Relaxed structures: Fm-3m GeTe(111) on P-3m1 SnS2(0001)

6 cells of GeTe(111) on 8 of SnS2(0001), with [1-21] along [11-20]; the film is strained by +0.7% and +0.7% in the plane and −0.5% along its normal. The learned potential PET-MAD placed the film on the substrate, for up to three pairs of terminations. DFT then relaxed up to 6 Å on each side of the interface, with the rest of the substrate held and the rest of the film rigid, and the same atoms of each slab alone.

The strained slab of Fm-3m GeTe(111) alone (42 Ge and 42 Te atoms), relaxed in r2SCAN+rVV10:
84
Lattice="7.3279 0 0 0 12.6923 0 0 0 38.4" pbc="T T F"
Ge 6.156 4.14 7.58
Ge 6.156 8.371 7.58
Ge 6.156 12.602 7.58
Te 0.094 2.025 8.901
Te 3.782 4.14 8.891
Te 0.094 6.256 8.901
Te 3.782 8.371 8.891
Te 0.094 10.487 8.901
Te 3.782 12.602 8.891
Ge 4.897 2.025 10.421
Ge 4.897 6.256 10.421
Ge 4.897 10.486 10.421
Ge 1.226 4.139 10.898
Ge 1.226 8.37 10.898
Ge 1.226 12.601 10.898
Te 2.521 2.025 12.352
Te 6.199 4.14 12.406
Te 2.521 6.255 12.352
Te 6.199 8.371 12.406
Te 2.521 10.486 12.352
Te 6.199 12.601 12.406
Ge 0.048 2.024 14.075
Ge 3.712 4.139 14.075
Ge 0.048 6.255 14.075
Ge 3.712 8.37 14.075
Ge 0.048 10.486 14.075
Ge 3.712 12.601 14.075
Te 4.934 2.024 15.782
Te 1.27 4.139 15.782
Te 4.934 6.255 15.782
Te 1.27 8.37 15.782
Te 4.934 10.486 15.782
Te 1.27 12.601 15.782
Ge 2.491 2.024 17.49
Ge 6.155 4.139 17.49
Ge 2.491 6.255 17.49
Ge 6.155 8.37 17.49
Ge 2.491 10.486 17.49
Ge 6.155 12.601 17.49
Te 0.048 2.024 19.197
Te 3.712 4.139 19.197
Te 0.048 6.255 19.197
Te 3.712 8.37 19.197
Te 0.048 10.486 19.197
Te 3.712 12.601 19.197
Ge 4.934 2.024 20.904
Ge 1.27 4.139 20.904
Ge 4.934 6.255 20.904
Ge 1.27 8.37 20.904
Ge 4.934 10.486 20.904
Ge 1.27 12.601 20.904
Te 2.491 2.024 22.611
Te 6.155 4.139 22.611
Te 2.491 6.255 22.611
Te 6.155 8.37 22.611
Te 2.491 10.486 22.611
Te 6.155 12.601 22.611
Ge 0.048 2.024 24.319
Ge 3.712 4.139 24.319
Ge 0.048 6.255 24.319
Ge 3.712 8.37 24.319
Ge 0.048 10.486 24.319
Ge 3.712 12.601 24.319
Te 1.207 4.143 25.989
Te 1.207 8.373 25.989
Te 1.207 12.604 25.989
Te 4.92 2.025 26.076
Te 4.92 6.256 26.076
Te 4.92 10.486 26.076
Ge 6.229 4.135 27.535
Ge 6.229 8.365 27.535
Ge 6.229 12.596 27.535
Ge 2.531 2.033 28.069
Ge 2.531 6.264 28.069
Ge 2.531 10.495 28.069
Te 0.025 2.035 29.619
Te 3.63 4.145 29.596
Te 0.025 6.265 29.619
Te 3.63 8.376 29.596
Te 0.025 10.496 29.619
Te 3.63 12.607 29.596
Ge 1.26 4.148 30.983
Ge 1.26 8.378 30.983
Ge 1.26 12.609 30.983
